Relaxed surfaces of TaSi4N7 (F-43m)

Miller indices refer to the conventional cell with roughly a = 8.2 Å. A slab's termination, or an adsorbate's site, needn't be the most stable one. Unless it was free, the lattice is the bulk crystal's, which may come from another functional.

A (110) slab (28 N, 16 Si and 4 Ta atoms), relaxed in r2SCAN:
48
Lattice="5.7697 0 0 0 8.1596 0 0 0 26.5053" pbc="T T F"
N 1.212 7.481 7.473
N 1.695 4.374 7.612
Si 1.062 5.857 7.839
N 0.023 2.143 8.654
Si 1.469 3.206 8.792
Ta 0.204 8.151 8.931
N 2.843 2.087 9.003
N 5.647 6.099 9.06
Si 4.369 2.8 9.219
N 4.254 0.02 10.328
N 4.289 4.024 10.329
Si 5.668 5.009 10.332
N 1.437 0.002 10.428
Si 2.844 0.999 10.36
N 1.301 4.032 10.359
Si 4.201 7.176 11.731
N 2.791 1.966 11.812
Ta 2.691 4.02 11.833
N 2.823 6.143 11.762
N 5.687 6.092 11.825
Si 1.429 7.134 11.837
Si 2.771 0.96 13.188
N 1.387 8.121 13.228
N 4.204 8.146 13.175
N 4.272 4.041 13.277
N 1.32 4.066 13.33
Si 5.656 5.039 13.317
N 2.802 2.012 14.68
N 5.708 2.063 14.743
Si 4.314 3.055 14.669
N 5.676 6.046 14.693
Ta 5.575 8.1 14.672
Si 1.316 3.097 14.774
N 4.322 4.082 16.077
Si 5.729 5.078 16.146
N 4.186 8.112 16.146
Si 2.783 0.93 16.173
N 1.369 4.1 16.177
N 1.404 8.104 16.176
Si 1.485 6.88 17.286
N 2.762 2.019 17.446
N 5.728 6.167 17.503
Ta 3.089 4.071 17.574
Si 4.353 7.286 17.713
N 2.908 6.222 17.852
Si 3.947 1.777 18.666
N 4.58 0.294 18.894
N 4.097 3.401 19.032

A (110) slab (28 N, 16 Si and 4 Ta atoms), relaxed in r2SCAN with the first 24 atoms held:
48
Lattice="5.7697 0 0 0 8.1596 0 0 0 25.0537" pbc="T T F"
Si 2.885 0.98 10.335
N 1.475 0 10.359
N 4.294 0 10.359
N 1.41 4.08 10.424
N 4.36 4.08 10.424
Si 0 5.06 10.448
Ta 0 0 11.834
N 2.885 2.04 11.834
N 0 2.086 11.834
Si 1.386 3.1 11.834
Si 4.384 3.1 11.834
N 0 6.073 11.834
N 1.41 4.08 13.243
N 4.36 4.08 13.243
Si 0 5.06 13.22
N 1.475 0 13.309
N 4.294 0 13.309
Si 2.885 0.98 13.333
N 2.885 1.993 14.719
Ta 2.885 4.08 14.719
N 0 6.12 14.719
N 2.885 6.166 14.719
Si 1.499 7.18 14.719
Si 4.271 7.18 14.719
N 1.484 4.218 7.387
N 4.286 4.218 7.387
N 1.506 8.107 7.518
N 4.264 8.107 7.518
Si 2.885 0.847 7.703
Si 0 4.745 7.666
Ta 2.885 4.081 8.657
N 2.885 1.999 8.94
Si 1.491 7.152 8.923
Si 4.278 7.152 8.923
N 0 6.106 8.963
N 2.885 6.153 9.023
N 1.484 0.061 16.103
N 4.285 0.061 16.103
Si 2.885 1.078 16.123
N 1.393 4.132 16.341
N 4.376 4.132 16.341
Si 0 5.145 16.402
Ta 0 0.044 17.329
N 2.885 2 17.543
N 0 6.377 17.589
Si 1.507 3.086 17.704
Si 4.263 3.086 17.704
N 0 2.175 18.004

A (100) slab (42 N, 24 Si and 6 Ta atoms), relaxed in r2SCAN:
72
Lattice="8.1596 0 0 0 8.1596 0 0 0 27.2326" pbc="T T F"
N 4.082 8.105 7.488
N 6.138 1.999 7.552
N 2.027 6.049 7.552
Si 5.079 0.945 8.279
Si 3.082 7.107 8.278
Si 6.821 2.687 8.823
Si 1.34 5.367 8.824
N 4.074 2.008 9.493
N 4.087 6.045 9.494
N 2.019 8.112 9.493
N 6.141 8.099 9.494
N 0.02 2.034 9.578
N 1.993 4.008 9.579
N 6.167 4.046 9.577
N 8.141 6.02 9.578
Ta 4.079 4.027 9.736
Ta -0.001 8.107 9.736
Si 3.101 0.925 10.385
Si 5.058 7.128 10.387
Si 0.965 3.061 10.546
Si 7.194 4.992 10.544
N 4.079 8.106 11.457
N 2.042 1.985 11.587
N -0.001 4.027 11.572
N 6.118 6.068 11.587
N 4.08 4.026 11.679
N 0 8.106 11.679
Si 1.014 0.95 12.655
Si 3.077 3.012 12.654
Si 5.083 5.041 12.655
Si 7.146 7.103 12.654
Ta 4.08 8.106 13.524
N 0.009 1.944 13.621
N 4.089 2.029 13.612
N 2.082 4.017 13.62
N 6.077 4.036 13.621
N 4.07 6.024 13.612
N 8.15 6.109 13.62
N 1.998 8.097 13.612
N 6.162 8.116 13.612
Ta 0 4.027 13.709
Si 7.156 0.961 14.578
Si 5.094 3.023 14.578
Si 3.065 5.03 14.578
Si 1.003 7.092 14.578
N 6.122 1.988 15.646
N 4.079 4.026 15.554
N 2.038 6.064 15.646
N 0 8.106 15.553
N 4.081 8.106 15.66
N 0 4.027 15.776
Si 5.045 0.912 16.688
Si 3.114 7.141 16.687
Si 7.181 3.048 16.845
Si 0.979 5.005 16.847
Ta 4.081 4.027 17.496
Ta 0.001 8.107 17.496
N 4.099 1.94 17.655
N 8.152 1.965 17.738
N 2.061 4.032 17.74
N 6.098 4.019 17.738
N 0.006 6.088 17.74
N 4.06 6.114 17.654
N 2.087 8.088 17.654
N 6.073 8.125 17.656
Si 2.74 1.287 18.409
Si 5.419 6.766 18.409
Si 0.998 3.028 18.954
Si 7.16 5.025 18.954
N 2.053 1.97 19.681
N 8.158 4.025 19.745
N 6.102 6.078 19.68
